Relaxed structures from a DFT study of the Ge vacancy at the perfect screw dislocation in Ge (Fd-3m)

They can include metastable forms and reference structures, such as a clean host or a free molecule. Learned potentials proposed many of the starting structures, and made any amorphous part.

The defect in the dipole's cell (Ge575), relaxed in r2SCAN:
575
Lattice="21.2816 -19.7002 2.0054 20.7081 19.7002 -2.014 0 0 16.0607" pbc="T T T"
Ge 30.186 10.25 -1.013
Ge 27.845 9.484 -0.781
Ge 13.858 6.897 -0.653
Ge 13.855 9.357 -0.712
Ge 25.523 6.198 -0.564
Ge 16.175 10.204 -0.575
Ge 23.174 10.289 -0.569
Ge 25.487 13.594 -0.614
Ge 18.551 6.137 -0.484
Ge 20.866 6.983 -0.476
Ge 20.854 9.444 -0.522
Ge 16.18 12.666 -0.546
Ge 23.166 12.752 -0.519
Ge 18.495 13.508 -0.473
Ge 18.586 3.677 -0.336
Ge 18.472 15.968 -0.34
Ge 20.779 16.824 -0.322
Ge 20.714 19.281 -0.067
Ge 14.194 -0.482 0.05
Ge 16.455 0.363 -0.025
Ge 40.809 0.408 -0.01
Ge 5.832 0.475 0.08
Ge 30.07 0.549 0.288
Ge 25.752 -3.667 0.424
Ge 14.126 -2.949 0.376
Ge 5.705 2.925 0.375
Ge 36.074 3.624 0.388
Ge 33.761 2.758 0.516
Ge 28.069 -2.819 0.566
Ge 8.039 3.672 0.632
Ge 11.839 -6.302 0.744
Ge 11.843 -3.88 0.664
Ge 8.031 6.151 0.741
Ge 30.457 -6.975 0.884
Ge 31.351 6.969 0.868
Ge 31.368 9.431 0.946
Ge 30.454 -9.442 0.97
Ge 10.329 9.413 1.034
Ge 9.481 -6.988 1.078
Ge 10.348 6.946 1.1
Ge 32.77 -6.172 1.237
Ge 28.997 6.279 1.209
Ge 32.773 -3.692 1.338
Ge 28.987 3.858 1.291
Ge 12.674 10.188 1.254
Ge 26.682 10.292 1.282
Ge 26.678 12.761 1.341
Ge 7.066 -2.773 1.433
Ge 12.75 2.792 1.407
Ge 15.047 6.101 1.401
Ge 17.355 9.401 1.446
Ge 24.352 9.475 1.42
Ge 22.041 6.168 1.539
Ge 17.366 6.94 1.496
Ge 24.358 7.013 1.456
Ge 19.673 10.245 1.485
Ge 19.665 12.705 1.528
Ge 15.004 13.481 1.451
Ge 21.979 13.55 1.514
Ge 4.749 -3.635 1.553
Ge 35.104 -2.94 1.588
Ge 26.709 2.92 1.588
Ge 15.07 3.636 1.554
Ge 10.755 -0.571 1.675
Ge 19.762 2.853 1.707
Ge 22.068 3.706 1.681
Ge 21.948 16.009 1.656
Ge 34.983 -0.491 1.874
Ge 26.634 0.454 1.917
Ge 17.55 -0.471 2.048
Ge 24.377 -0.402 2.001
Ge 2.286 0.444 1.973
Ge 12.974 0.362 1.966
Ge 19.846 0.396 1.992
Ge 37.3 0.375 1.975
Ge 6.971 -0.338 2.111
Ge 20.037 -16.838 2.26
Ge 22.344 -15.986 2.273
Ge 22.238 -3.71 2.321
Ge 17.613 -2.938 2.305
Ge 37.257 2.823 2.345
Ge 22.316 -13.532 2.401
Ge 15.299 -3.765 2.388
Ge 24.541 -2.85 2.362
Ge 4.53 3.749 2.387
Ge 17.662 -12.773 2.464
Ge 24.626 -12.686 2.513
Ge 17.652 -10.31 2.514
Ge 19.967 -9.477 2.504
Ge 19.959 -7.019 2.467
Ge 15.319 -6.223 2.532
Ge 22.272 -6.169 2.478
Ge 15.34 -13.608 2.556
Ge 24.613 -10.226 2.587
Ge 26.946 -6.927 2.641
Ge 10.631 -2.897 2.612
Ge 12.999 -9.502 2.732
Ge 26.93 -9.385 2.712
Ge 13.002 -7.052 2.741
Ge 29.306 -3.659 2.703
Ge 32.547 3.638 2.654
Ge 29.284 -6.133 2.828
Ge 9.195 3.006 2.766
Ge 32.543 6.107 2.793
Ge 30.097 0.592 2.933
Ge 9.102 0.596 3.047
Ge 30.186 10.265 3.015
Ge 33.971 -7.058 3.243
Ge 8.305 -6.132 3.158
Ge 30.197 3.002 3.212
Ge 11.541 6.109 3.177
Ge 8.318 -3.656 3.277
Ge 11.549 3.637 3.318
Ge 27.847 7.019 3.284
Ge 13.854 9.393 3.307
Ge 27.851 9.481 3.27
Ge 31.616 -2.898 3.366
Ge 13.866 6.925 3.369
Ge 16.18 10.213 3.438
Ge 23.172 10.28 3.444
Ge 25.484 13.582 3.389
Ge 18.544 6.13 3.527
Ge 25.524 6.201 3.461
Ge 20.861 6.976 3.534
Ge 20.852 9.438 3.489
Ge 16.175 12.674 3.469
Ge 23.164 12.742 3.492
Ge 18.491 13.519 3.544
Ge 36.276 -3.759 3.592
Ge 3.543 -2.83 3.621
Ge 16.265 2.812 3.62
Ge 25.542 3.741 3.592
Ge 38.583 -2.912 3.691
Ge 23.237 2.889 3.712
Ge 18.576 3.667 3.673
Ge 18.467 15.982 3.681
Ge 20.773 16.833 3.699
Ge 38.531 -0.452 3.929
Ge 27.969 -0.348 3.869
Ge 3.375 -0.383 3.973
Ge 21.006 -0.433 4.032
Ge 16.314 0.362 3.994
Ge 23.288 0.431 3.998
Ge 33.962 0.366 4.008
Ge 40.831 0.403 3.975
Ge 20.691 19.291 3.977
Ge 13.993 -0.497 4.101
Ge 5.635 0.465 4.061
Ge 23.51 -16.801 4.264
Ge 18.859 -16.023 4.301
Ge 18.784 -3.785 4.335
Ge 21.073 -2.895 4.301
Ge 31.75 -0.574 4.305
Ge 21.166 -12.727 4.418
Ge 25.739 -3.653 4.436
Ge 14.121 -2.947 4.392
Ge 5.702 2.929 4.389
Ge 36.06 3.637 4.416
Ge 18.839 -13.562 4.455
Ge 25.784 -13.494 4.534
Ge 16.504 -9.505 4.55
Ge 16.498 -7.048 4.528
Ge 23.438 -6.976 4.52
Ge 18.833 -6.269 4.513
Ge 28.054 -2.784 4.549
Ge 14.163 -12.793 4.611
Ge 21.093 -10.27 4.557
Ge 23.419 -9.441 4.586
Ge 25.756 -6.122 4.601
Ge 11.786 -3.693 4.643
Ge 33.745 2.793 4.565
Ge 28.108 -12.687 4.707
Ge 14.182 -10.339 4.69
Ge 11.793 -6.173 4.749
Ge 7.983 3.86 4.686
Ge 28.065 -10.232 4.755
Ge 7.987 6.28 4.772
Ge 30.452 -6.993 4.906
Ge 31.362 6.95 4.875
Ge 30.415 -9.453 4.997
Ge 10.348 9.423 5.041
Ge 31.372 9.417 4.959
Ge 9.474 -6.969 5.106
Ge 10.344 6.962 5.107
Ge 32.811 -6.302 5.239
Ge 29.044 6.149 5.241
Ge 32.826 -3.881 5.312
Ge 29.046 3.668 5.347
Ge 12.681 10.207 5.292
Ge 26.663 10.317 5.296
Ge 7.076 -2.815 5.414
Ge 15.047 6.087 5.415
Ge 24.346 9.475 5.437
Ge 26.66 12.775 5.361
Ge 12.762 2.755 5.455
Ge 17.366 6.934 5.511
Ge 24.349 7.013 5.473
Ge 17.358 9.399 5.459
Ge 19.678 10.244 5.497
Ge 19.67 12.707 5.538
Ge 15.01 13.487 5.474
Ge 21.987 13.555 5.524
Ge 4.755 -3.655 5.555
Ge 35.107 -2.938 5.603
Ge 26.711 2.917 5.605
Ge 15.08 3.617 5.573
Ge 22.034 6.173 5.552
Ge 9.069 0.55 5.69
Ge 19.754 2.856 5.716
Ge 22.06 3.712 5.692
Ge 21.959 16.019 5.666
Ge 35.187 -0.47 5.923
Ge 26.831 0.465 5.898
Ge 17.543 -0.468 6.003
Ge 6.852 -0.386 5.975
Ge 24.511 -0.402 6.011
Ge 19.822 0.398 5.978
Ge 37.446 0.388 5.999
Ge 2.28 0.454 6.04
Ge 12.856 0.32 6.129
Ge 20.043 -16.842 6.269
Ge 22.337 -15.979 6.289
Ge 22.242 -3.721 6.343
Ge 17.6 -2.928 6.294
Ge 37.289 2.84 6.347
Ge 15.293 -3.773 6.404
Ge 24.551 -2.854 6.389
Ge 4.53 3.758 6.396
Ge 22.277 -13.513 6.461
Ge 17.635 -12.765 6.483
Ge 24.596 -12.676 6.531
Ge 17.71 -10.308 6.532
Ge 20.004 -7.181 6.539
Ge 15.321 -6.233 6.538
Ge 22.266 -6.193 6.519
Ge 15.329 -13.608 6.578
Ge 9.196 2.875 6.631
Ge 24.475 -10.222 6.686
Ge 13.001 -9.502 6.719
Ge 12.994 -7.042 6.704
Ge 26.927 -6.963 6.651
Ge 29.263 -3.669 6.686
Ge 32.508 3.638 6.702
Ge 20.119 -9.732 6.791
Ge 26.861 -9.425 6.754
Ge 29.259 -6.142 6.838
Ge 10.632 -3.024 6.775
Ge 32.529 6.113 6.823
Ge 31.721 -0.617 6.947
Ge 30.184 10.251 7.023
Ge 10.725 -0.615 7.061
Ge 8.284 -6.127 7.184
Ge 31.618 -3.028 7.235
Ge 11.523 6.106 7.183
Ge 27.838 7.031 7.248
Ge 33.969 -7.035 7.309
Ge 8.278 -3.657 7.326
Ge 11.508 3.631 7.3
Ge 13.864 9.359 7.313
Ge 27.845 9.483 7.253
Ge 30.199 2.873 7.379
Ge 13.862 6.899 7.376
Ge 25.487 13.597 7.416
Ge 18.552 6.138 7.544
Ge 25.524 6.197 7.468
Ge 20.855 9.446 7.507
Ge 16.182 10.207 7.451
Ge 23.174 10.289 7.461
Ge 16.183 12.669 7.483
Ge 23.166 12.754 7.51
Ge 36.277 -3.754 7.605
Ge 3.563 -2.83 7.625
Ge 16.283 2.819 7.646
Ge 25.539 3.738 7.61
Ge 20.867 6.983 7.553
Ge 18.498 13.514 7.556
Ge 38.581 -2.9 7.715
Ge 23.23 2.892 7.716
Ge 18.587 3.678 7.692
Ge 18.475 15.976 7.69
Ge 20.78 16.836 7.707
Ge 33.852 0.328 7.875
Ge 3.514 -0.375 7.993
Ge 20.985 -0.425 8.016
Ge 27.849 -0.394 8.032
Ge 38.532 -0.442 7.996
Ge 16.452 0.369 7.999
Ge 23.286 0.433 7.963
Ge 40.812 0.426 8.017
Ge 20.715 19.297 7.961
Ge 14.193 -0.481 8.08
Ge 5.835 0.481 8.108
Ge 23.502 -16.78 8.285
Ge 18.886 -15.99 8.302
Ge 21.101 -12.338 8.312
Ge 18.773 -3.752 8.315
Ge 21.07 -2.881 8.305
Ge 30.067 0.546 8.319
Ge 18.901 -13.514 8.434
Ge 14.123 -2.946 8.405
Ge 5.706 2.931 8.397
Ge 36.086 3.64 8.415
Ge 25.78 -13.482 8.547
Ge 16.497 -7.05 8.536
Ge 23.435 -7.037 8.539
Ge 18.822 -6.222 8.47
Ge 25.741 -3.681 8.456
Ge 33.769 2.767 8.545
Ge 14.156 -12.777 8.63
Ge 16.523 -9.513 8.551
Ge 25.753 -6.149 8.621
Ge 28.063 -2.826 8.596
Ge 14.18 -10.31 8.705
Ge 23.108 -9.503 8.705
Ge 11.842 -3.88 8.696
Ge 8.041 3.675 8.66
Ge 28.101 -12.665 8.769
Ge 28.099 -10.212 8.774
Ge 11.837 -6.3 8.775
Ge 8.034 6.154 8.765
Ge 30.454 -6.976 8.912
Ge 31.357 6.972 8.901
Ge 30.445 -9.442 8.997
Ge 31.374 9.432 8.979
Ge 9.481 -6.987 9.11
Ge 10.351 6.949 9.127
Ge 10.349 9.416 9.052
Ge 29.002 6.282 9.242
Ge 32.771 -6.171 9.268
Ge 28.991 3.862 9.323
Ge 12.688 10.19 9.276
Ge 26.68 10.293 9.312
Ge 32.773 -3.691 9.367
Ge 12.751 2.795 9.437
Ge 15.049 6.103 9.431
Ge 26.676 12.764 9.371
Ge 7.066 -2.771 9.463
Ge 17.368 6.941 9.525
Ge 24.358 7.014 9.486
Ge 17.358 9.403 9.475
Ge 24.351 9.476 9.45
Ge 19.675 10.247 9.514
Ge 15.008 13.484 9.48
Ge 21.98 13.554 9.541
Ge 4.748 -3.631 9.582
Ge 35.106 -2.935 9.619
Ge 26.713 2.924 9.62
Ge 15.071 3.638 9.583
Ge 22.041 6.17 9.568
Ge 19.666 12.708 9.557
Ge 10.756 -0.569 9.704
Ge 19.762 2.856 9.735
Ge 22.068 3.707 9.711
Ge 21.947 16.015 9.684
Ge 34.987 -0.485 9.905
Ge 26.639 0.461 9.947
Ge 24.383 -0.391 10.032
Ge 12.973 0.366 9.994
Ge 19.846 0.399 10.02
Ge 37.304 0.385 10.007
Ge 2.277 0.483 9.985
Ge 17.548 -0.465 10.066
Ge 6.973 -0.335 10.138
Ge 20.041 -16.808 10.283
Ge 22.317 -15.882 10.266
Ge 22.256 -13.372 10.335
Ge 20.268 -9.492 10.258
Ge 17.608 -2.929 10.31
Ge 15.297 -3.766 10.414
Ge 22.25 -3.682 10.352
Ge 24.552 -2.834 10.392
Ge 37.263 2.835 10.373
Ge 4.534 3.759 10.407
Ge 17.691 -12.737 10.457
Ge 24.606 -12.646 10.539
Ge 17.833 -10.275 10.482
Ge 19.995 -7.037 10.479
Ge 15.321 -6.224 10.546
Ge 22.28 -6.131 10.494
Ge 15.362 -13.589 10.579
Ge 24.609 -10.184 10.564
Ge 10.63 -2.896 10.641
Ge 26.94 -9.371 10.738
Ge 26.957 -6.92 10.668
Ge 29.311 -3.653 10.73
Ge 32.556 3.645 10.683
Ge 13.006 -9.501 10.757
Ge 13.004 -7.05 10.768
Ge 9.197 3.008 10.793
Ge 32.558 6.115 10.823
Ge 29.296 -6.124 10.86
Ge 30.101 0.597 10.963
Ge 30.184 10.267 11.042
Ge 9.103 0.598 11.075
Ge 8.304 -6.129 11.188
Ge 30.203 3.007 11.242
Ge 11.543 6.112 11.205
Ge 33.977 -7.056 11.272
Ge 8.317 -3.654 11.307
Ge 11.55 3.64 11.347
Ge 27.848 7.023 11.313
Ge 13.857 9.394 11.336
Ge 27.85 9.484 11.299
Ge 31.622 -2.891 11.397
Ge 13.868 6.927 11.398
Ge 25.481 13.588 11.415
Ge 25.525 6.205 11.491
Ge 20.85 9.439 11.52
Ge 16.182 10.213 11.467
Ge 23.169 10.282 11.473
Ge 16.176 12.673 11.499
Ge 23.162 12.745 11.521
Ge 36.279 -3.757 11.622
Ge 3.538 -2.815 11.642
Ge 16.264 2.812 11.65
Ge 25.543 3.746 11.622
Ge 18.544 6.131 11.557
Ge 20.86 6.977 11.564
Ge 18.491 13.518 11.573
Ge 38.586 -2.907 11.721
Ge 23.239 2.896 11.742
Ge 18.575 3.668 11.704
Ge 18.467 15.979 11.71
Ge 20.772 16.833 11.729
Ge 27.974 -0.341 11.9
Ge 3.37 -0.361 11.989
Ge 38.534 -0.447 11.958
Ge 16.314 0.361 12.021
Ge 23.292 0.441 12.028
Ge 33.968 0.375 12.04
Ge 40.833 0.414 12.007
Ge 20.69 19.287 12.005
Ge 13.992 -0.495 12.13
Ge 21.009 -0.417 12.061
Ge 5.635 0.469 12.087
Ge 23.499 -16.743 12.261
Ge 18.865 -16.004 12.33
Ge 18.782 -3.743 12.333
Ge 21.079 -2.872 12.325
Ge 31.755 -0.567 12.334
Ge 21.159 -12.676 12.436
Ge 14.12 -2.945 12.417
Ge 5.704 2.932 12.413
Ge 36.072 3.65 12.446
Ge 18.846 -13.541 12.458
Ge 25.79 -13.486 12.54
Ge 21.144 -10.213 12.473
Ge 16.566 -9.495 12.519
Ge 16.503 -7.037 12.539
Ge 23.456 -6.961 12.524
Ge 18.816 -6.207 12.477
Ge 25.749 -3.641 12.466
Ge 14.183 -12.782 12.635
Ge 23.478 -9.43 12.603
Ge 25.773 -6.109 12.63
Ge 28.064 -2.776 12.581
Ge 33.754 2.803 12.596
Ge 28.115 -12.679 12.728
Ge 14.223 -10.328 12.693
Ge 11.785 -3.692 12.672
Ge 7.985 3.863 12.713
Ge 28.122 -10.223 12.756
Ge 11.792 -6.172 12.774
Ge 7.992 6.282 12.794
Ge 30.465 -6.988 12.935
Ge 31.365 6.952 12.902
Ge 30.452 -9.448 13.011
Ge 31.377 9.418 12.978
Ge 9.474 -6.967 13.136
Ge 10.348 6.965 13.135
Ge 10.357 9.426 13.071
Ge 32.819 -6.298 13.268
Ge 32.83 -3.878 13.342
Ge 29.047 6.153 13.269
Ge 12.685 10.207 13.322
Ge 26.66 10.32 13.324
Ge 7.075 -2.812 13.443
Ge 29.048 3.673 13.375
Ge 15.045 6.085 13.445
Ge 26.658 12.779 13.388
Ge 12.761 2.756 13.484
Ge 17.364 6.933 13.543
Ge 24.347 7.015 13.502
Ge 17.353 9.397 13.491
Ge 24.344 9.477 13.467
Ge 19.674 10.242 13.53
Ge 15.01 13.484 13.504
Ge 4.75 -3.646 13.579
Ge 35.108 -2.938 13.632
Ge 26.714 2.923 13.635
Ge 15.078 3.614 13.605
Ge 22.033 6.174 13.583
Ge 19.668 12.705 13.569
Ge 21.986 13.553 13.555
Ge 9.069 0.551 13.719
Ge 19.753 2.859 13.748
Ge 22.059 3.714 13.722
Ge 21.958 16.014 13.696
Ge 26.837 0.474 13.928
Ge 17.543 -0.466 14.033
Ge 35.186 -0.475 13.953
Ge 6.85 -0.383 14.004
Ge 24.518 -0.388 14.041
Ge 19.822 0.402 14.01
Ge 37.443 0.379 14.029
Ge 2.283 0.444 14.067
Ge 12.855 0.32 14.16
Ge 20.044 -16.831 14.296
Ge 22.347 -15.973 14.313
Ge 17.599 -2.926 14.32
Ge 22.322 -13.514 14.438
Ge 15.293 -3.769 14.429
Ge 22.254 -3.69 14.367
Ge 24.565 -2.835 14.417
Ge 37.28 2.824 14.38
Ge 4.536 3.744 14.426
Ge 17.67 -12.75 14.5
Ge 19.986 -9.446 14.522
Ge 19.974 -6.992 14.507
Ge 22.29 -6.151 14.513
Ge 15.35 -13.589 14.611
Ge 24.639 -12.684 14.556
Ge 17.671 -10.289 14.553
Ge 24.64 -10.227 14.625
Ge 15.317 -6.23 14.555
Ge 13.009 -9.501 14.727
Ge 12.993 -7.041 14.729
Ge 26.95 -6.951 14.675
Ge 29.272 -3.663 14.717
Ge 9.193 2.876 14.661
Ge 32.51 3.639 14.733
Ge 26.961 -9.417 14.75
Ge 10.631 -3.023 14.805
Ge 29.272 -6.134 14.866
Ge 32.529 6.114 14.85
Ge 31.721 -0.616 14.975
Ge 10.723 -0.613 15.093
Ge 8.283 -6.126 15.214
Ge 11.518 6.105 15.213
Ge 33.971 -7.035 15.34
Ge 31.622 -3.025 15.265
Ge 11.506 3.63 15.331
Ge 27.837 7.032 15.275
Ge 8.277 -3.655 15.356
Ge 30.2 2.875 15.406
Ge 36.275 -3.759 15.635
Ge 25.537 3.739 15.639
Ge 38.578 -2.909 15.746
Ge 3.563 -2.835 15.656
Ge 16.284 2.815 15.678
Ge 23.23 2.893 15.747
Ge 33.849 0.323 15.904
Ge 38.529 -0.456 16.027
Ge 3.514 -0.386 16.023
Ge 20.985 -0.425 16.048
Ge 23.285 0.434 15.993
Ge 27.853 -0.39 16.063
Ge 23.511 -16.799 16.309
Ge 18.874 -16.016 16.343
Ge 21.07 -2.881 16.336
Ge 18.765 -3.733 16.357
Ge 18.842 -13.558 16.485
Ge 21.156 -12.716 16.463
Ge 21.144 -10.261 16.541
Ge 18.793 -6.193 16.508
Ge 25.803 -13.498 16.577
Ge 16.483 -9.495 16.582
Ge 23.459 -9.424 16.614
Ge 16.478 -7.035 16.566
Ge 23.451 -6.964 16.552
Ge 25.77 -6.129 16.642
Ge 14.156 -12.777 16.66
Ge 14.156 -10.309 16.726
Ge 28.116 -12.666 16.798
Ge 28.118 -10.214 16.811
